Relaxed structures: SrAu2SnSe4

Films of SrAu2SnSe4 were cut with (010) or (100) faces. Each has the bulk's composition, and bare surfaces. Indices refer to the conventional cell of the ordered crystal (I222). The in-plane lattice was held at the bulk's, and all atoms relaxed.

The (010) surface of SrAu2SnSe4 (I222), 11.8 Å film, relaxed in PBEsol (GPAW):
24
Lattice="8.0558 0 0 0 6.8003 0 0 0 23.9444" pbc="T T F"
Se 1.568 1.538 6.483
Au 0 3.4 6.529
Se 6.488 5.262 6.483
Sn 0 0 7.827
Sr 4.028 3.4 8.199
Se 6.588 1.419 9.442
Se 1.468 5.381 9.442
Au 0 3.4 9.459
Au 4.028 0 10.504
Se 2.527 1.951 10.478
Se 5.529 4.849 10.478
Sr 0 0 11.972
Sn 4.028 3.4 11.972
Au 4.028 0 13.44
Se 5.529 1.951 13.467
Se 2.527 4.849 13.467
Se 1.468 1.419 14.502
Au 0 3.4 14.486
Se 6.588 5.381 14.502
Sr 4.028 3.4 15.746
Sn 0 0 16.118
Au 0 3.4 17.415
Se 6.488 1.538 17.461
Se 1.568 5.262 17.461

The (100) surface of SrAu2SnSe4 (I222), 10.2 Å film, relaxed in PBEsol (GPAW):
24
Lattice="7.8982 0 0 0 8.0558 0 0 0 22.6758" pbc="T T F"
Se 6.106 2.898 6.422
Se 1.792 5.158 6.422
Au 4.866 0.978 7.526
Au 3.032 7.077 7.526
Sn 0 4.028 7.881
Sr 3.949 4.028 8.432
Se 1.389 2.434 9.442
Se 6.509 5.622 9.442
Se 5.462 1.54 9.965
Se 2.436 6.516 9.965
Sr 0 0 11.338
Sn 3.949 0 11.338
Au 1.477 4.028 11.338
Au 6.421 4.028 11.338
Se 2.436 1.54 12.711
Se 5.462 6.516 12.711
Se 6.509 2.434 13.234
Se 1.389 5.622 13.234
Sr 3.949 4.028 14.244
Sn 0 4.028 14.795
Au 3.032 0.978 15.15
Au 4.866 7.077 15.15
Se 1.792 2.898 16.254
Se 6.106 5.158 16.254
